Relaxed structures: Fm-3m SrO(100) on F-43m CdTe(110)

9 cells of SrO(100) on 4 of CdTe(110), with [01-2] along [1-1-1]; the film is strained by +3.5% and −2.4% in the plane and −0.2% along its normal. The learned potential PET-MAD placed the film on the substrate, for up to three pairs of terminations. DFT then relaxed up to 6 Å on each side of the interface, with the rest of the substrate held and the rest of the film rigid, and the same atoms of each slab alone.

The interface (40 Cd, 63 O, 63 Sr and 40 Te atoms), relaxed in r2SCAN+rVV10:
206
Lattice="9.2304 6.5269 0 -9.2304 6.5269 0 0 0 53.76" pbc="T T F"
Te -4.618 5.041 7.233
Te -0.002 5.041 7.233
Te 4.613 5.041 7.233
Te -0.002 11.568 7.233
Cd -2.311 3.733 8.04
Cd 2.304 3.733 8.04
Cd -2.311 10.26 8.04
Cd 2.304 10.26 8.04
Cd -4.616 6.459 9.653
Cd -0.001 6.459 9.653
Cd 4.614 6.459 9.653
Cd -0.001 12.986 9.653
Te -6.926 8.105 9.781
Te -2.31 8.105 9.781
Te 2.305 8.105 9.781
Te 6.92 8.105 9.781
Cd -2.308 3.264 12.044
Cd 2.308 3.264 12.044
Te -4.615 4.895 12.044
Te 0 4.895 12.044
Te 4.615 4.895 12.044
Cd -2.308 9.79 12.044
Cd 2.308 9.79 12.044
Te 0 11.422 12.044
Cd 0 0 14.351
Te -2.308 1.632 14.351
Te 2.308 1.632 14.351
Cd -4.615 6.527 14.351
Cd 0 6.527 14.351
Cd 4.615 6.527 14.351
Te -2.308 8.159 14.351
Te 2.308 8.159 14.351
Cd -2.308 3.264 16.659
Cd 2.308 3.264 16.659
Te -4.615 4.895 16.659
Te 0 4.895 16.659
Te 4.615 4.895 16.659
Cd -2.308 9.79 16.659
Cd 2.308 9.79 16.659
Te 0 11.422 16.659
Cd 0 0 18.967
Te -2.308 1.632 18.967
Te 2.308 1.632 18.967
Cd -4.615 6.527 18.967
Cd 0 6.527 18.967
Cd 4.615 6.527 18.967
Te -2.308 8.159 18.967
Te 2.308 8.159 18.967
Cd -2.308 3.264 21.274
Cd 2.308 3.264 21.274
Te -4.615 4.895 21.274
Te 0 4.895 21.274
Te 4.615 4.895 21.274
Cd -2.308 9.79 21.274
Cd 2.308 9.79 21.274
Te 0 11.422 21.274
Cd 0 0 23.582
Te -2.308 1.632 23.582
Te 2.308 1.632 23.582
Cd -4.615 6.527 23.582
Cd 0 6.527 23.582
Cd 4.615 6.527 23.582
Te -2.308 8.159 23.582
Te 2.308 8.159 23.582
Cd -2.226 3.463 25.782
Te 4.626 4.759 25.793
Cd 2.426 9.871 25.796
Te -0.026 11.304 25.804
Cd 2.194 3.298 25.857
Te -4.583 5.037 26.018
Cd -2.299 9.601 25.953
Te 0.043 5.114 26.107
Cd 4.528 6.979 27.383
Cd -0.108 0.43 27.464
Te -2.404 1.814 28.079
Te 2.197 1.737 28.179
Te 2.377 8.458 28.215
Te -2.44 8.241 28.324
Cd -4.79 6.455 28.534
Cd 0.035 6.823 28.581
O -4.949 5.904 30.675
O 0.116 6.539 30.805
Sr -4.492 3.258 31.038
Sr 0.644 3.955 31.09
Sr -7.623 5.553 31.129
Sr -0.435 9.245 31.144
Sr -1.434 1.169 31.226
Sr 5.766 4.792 31.162
Sr -2.432 6.236 31.166
Sr 2.727 6.941 31.19
Sr -5.524 8.532 31.209
O -1.948 3.753 31.312
O 3.19 4.449 31.296
O 5.203 7.311 31.31
O -0.899 11.698 31.26
O 1.091 1.51 31.388
O -3.02 8.808 31.433
O 2.111 9.592 31.358
O -4.509 3.398 33.677
Sr -1.946 3.707 33.722
O 0.623 4.121 33.688
Sr 3.184 4.445 33.741
O 5.759 4.824 33.728
O -7.532 5.546 33.701
O -2.453 6.245 33.693
Sr 0.115 6.608 33.731
O 2.631 6.962 33.716
Sr 5.237 7.345 33.743
O -5.533 8.387 33.73
O -0.398 9.117 33.702
Sr 2.166 9.526 33.725
Sr -0.913 11.695 33.736
O -1.445 1.163 33.753
Sr 1.136 1.539 33.764
Sr -5.015 5.883 33.75
Sr -2.959 8.802 33.774
Sr -1.429 1.177 36.297
O 1.135 1.54 36.297
Sr -4.505 3.353 36.297
O -1.941 3.716 36.297
Sr 0.623 4.078 36.297
O 3.187 4.441 36.297
Sr 5.751 4.803 36.297
Sr -7.582 5.529 36.297
O -5.018 5.891 36.297
Sr -2.454 6.254 36.297
O 0.11 6.617 36.297
Sr 2.674 6.979 36.297
O 5.238 7.342 36.297
Sr -5.531 8.43 36.297
O -2.967 8.792 36.297
Sr -0.403 9.155 36.297
O 2.161 9.517 36.297
O -0.916 11.693 36.297
O -1.429 1.177 38.867
Sr 1.135 1.54 38.867
O -4.505 3.353 38.867
Sr -1.941 3.716 38.867
O 0.623 4.078 38.867
Sr 3.187 4.441 38.867
O 5.751 4.803 38.867
O -7.582 5.529 38.867
Sr -5.018 5.891 38.867
O -2.454 6.254 38.867
Sr 0.11 6.617 38.867
O 2.674 6.979 38.867
Sr 5.238 7.342 38.867
O -5.531 8.43 38.867
Sr -2.967 8.792 38.867
O -0.403 9.155 38.867
Sr 2.161 9.517 38.867
Sr -0.916 11.693 38.867
Sr -1.429 1.177 41.438
O 1.135 1.54 41.438
Sr -4.505 3.353 41.438
O -1.941 3.716 41.438
Sr 0.623 4.078 41.438
O 3.187 4.441 41.438
Sr 5.751 4.803 41.438
Sr -7.582 5.529 41.438
O -5.018 5.891 41.438
Sr -2.454 6.254 41.438
O 0.11 6.617 41.438
Sr 2.674 6.979 41.438
O 5.238 7.342 41.438
Sr -5.531 8.43 41.438
O -2.967 8.792 41.438
Sr -0.403 9.155 41.438
O 2.161 9.517 41.438
O -0.916 11.693 41.438
O -1.43 1.175 44.009
Sr 1.137 1.542 44.008
O -4.507 3.351 44.009
Sr -1.94 3.717 44.008
O 0.621 4.076 44.009
Sr 3.188 4.443 44.008
O 5.749 4.802 44.009
O -7.584 5.527 44.009
Sr -5.017 5.893 44.008
O -2.456 6.252 44.009
Sr 0.111 6.618 44.008
O 2.672 6.977 44.009
Sr 5.239 7.344 44.008
O -5.533 8.428 44.009
Sr -2.966 8.794 44.008
O -0.405 9.153 44.009
Sr 2.162 9.519 44.008
Sr -0.914 11.695 44.008
Sr -1.43 1.175 46.545
O 1.135 1.53 46.479
Sr -4.507 3.351 46.545
O -1.942 3.706 46.479
Sr 0.621 4.076 46.545
O 3.186 4.431 46.479
Sr 5.749 4.801 46.545
Sr -7.583 5.527 46.545
O -5.019 5.881 46.479
Sr -2.455 6.252 46.545
O 0.109 6.607 46.479
Sr 2.673 6.977 46.545
O 5.237 7.332 46.479
Sr -5.532 8.428 46.545
O -2.968 8.782 46.479
Sr -0.404 9.153 46.545
O 2.16 9.508 46.479
O -0.917 11.683 46.479

The strained slab of Fm-3m SrO(100) alone (63 O and 63 Sr atoms), relaxed in r2SCAN+rVV10:
126
Lattice="9.2304 6.5269 0 -9.2304 6.5269 0 0 0 28.8" pbc="T T F"
Sr -1.425 1.177 6.736
Sr -4.501 3.353 6.736
Sr 0.627 4.078 6.736
Sr 5.755 4.804 6.736
Sr -7.578 5.529 6.736
Sr -2.45 6.254 6.736
Sr 2.678 6.979 6.736
Sr -5.527 8.43 6.736
Sr -0.399 9.155 6.736
O 1.14 1.538 6.793
O -1.937 3.713 6.793
O 3.191 4.438 6.793
O -5.014 5.889 6.793
O 0.114 6.614 6.793
O 5.242 7.339 6.793
O -2.962 8.79 6.793
O 2.166 9.515 6.793
O -0.911 11.69 6.793
O -1.424 1.177 9.244
O -4.501 3.353 9.244
O 0.627 4.078 9.244
O 5.755 4.803 9.244
O -7.578 5.529 9.244
O -2.45 6.254 9.244
O 2.678 6.979 9.244
O -5.527 8.43 9.244
O -0.399 9.155 9.244
Sr 1.14 1.541 9.27
Sr -1.937 3.716 9.27
Sr 3.191 4.442 9.27
Sr -5.014 5.892 9.27
Sr 0.114 6.617 9.27
Sr 5.242 7.343 9.27
Sr -2.963 8.793 9.27
Sr 2.165 9.518 9.27
Sr -0.911 11.694 9.27
Sr -1.424 1.179 11.83
O 1.14 1.542 11.83
Sr -4.5 3.355 11.83
O -1.936 3.717 11.83
Sr 0.628 4.08 11.83
O 3.192 4.442 11.83
Sr 5.756 4.805 11.83
Sr -7.577 5.53 11.83
O -5.013 5.893 11.83
Sr -2.449 6.255 11.83
O 0.115 6.618 11.83
Sr 2.679 6.981 11.83
O 5.243 7.343 11.83
Sr -5.526 8.431 11.83
O -2.962 8.794 11.83
Sr -0.398 9.156 11.83
O 2.166 9.519 11.83
O -0.911 11.695 11.83
O -1.424 1.179 14.4
Sr 1.14 1.542 14.4
O -4.5 3.355 14.4
Sr -1.936 3.717 14.4
O 0.628 4.08 14.4
Sr 3.192 4.442 14.4
O 5.756 4.805 14.4
O -7.577 5.53 14.4
Sr -5.013 5.893 14.4
O -2.449 6.255 14.4
Sr 0.115 6.618 14.4
O 2.679 6.981 14.4
Sr 5.243 7.343 14.4
O -5.526 8.431 14.4
Sr -2.962 8.794 14.4
O -0.398 9.156 14.4
Sr 2.166 9.519 14.4
Sr -0.911 11.695 14.4
Sr -1.424 1.179 16.97
O 1.14 1.542 16.97
Sr -4.5 3.355 16.97
O -1.936 3.717 16.97
Sr 0.628 4.08 16.97
O 3.192 4.442 16.97
Sr 5.756 4.805 16.97
Sr -7.577 5.53 16.97
O -5.013 5.893 16.97
Sr -2.449 6.255 16.97
O 0.115 6.618 16.97
Sr 2.679 6.981 16.97
O 5.243 7.343 16.97
Sr -5.526 8.431 16.97
O -2.962 8.794 16.97
Sr -0.398 9.156 16.97
O 2.166 9.519 16.97
O -0.911 11.695 16.97
O -1.425 1.177 19.542
Sr 1.142 1.543 19.541
O -4.502 3.353 19.542
Sr -1.935 3.719 19.541
O 0.626 4.078 19.542
Sr 3.193 4.444 19.541
O 5.754 4.803 19.542
O -7.579 5.528 19.542
Sr -5.012 5.895 19.541
O -2.451 6.253 19.542
Sr 0.116 6.62 19.541
O 2.677 6.979 19.542
Sr 5.244 7.345 19.541
O -5.528 8.429 19.542
Sr -2.961 8.796 19.541
O -0.4 9.154 19.542
Sr 2.167 9.521 19.541
Sr -0.909 11.696 19.541
O 1.14 1.532 22.011
O -1.937 3.707 22.011
O 3.191 4.433 22.011
O -5.014 5.883 22.011
O 0.114 6.608 22.011
O 5.242 7.333 22.011
O -2.963 8.784 22.011
O 2.165 9.509 22.011
O -0.911 11.685 22.011
Sr -1.425 1.177 22.078
Sr -4.502 3.353 22.078
Sr 0.626 4.078 22.078
Sr 5.754 4.803 22.078
Sr -7.578 5.528 22.078
Sr -2.45 6.253 22.078
Sr 2.678 6.979 22.078
Sr -5.527 8.429 22.078
Sr -0.399 9.154 22.078
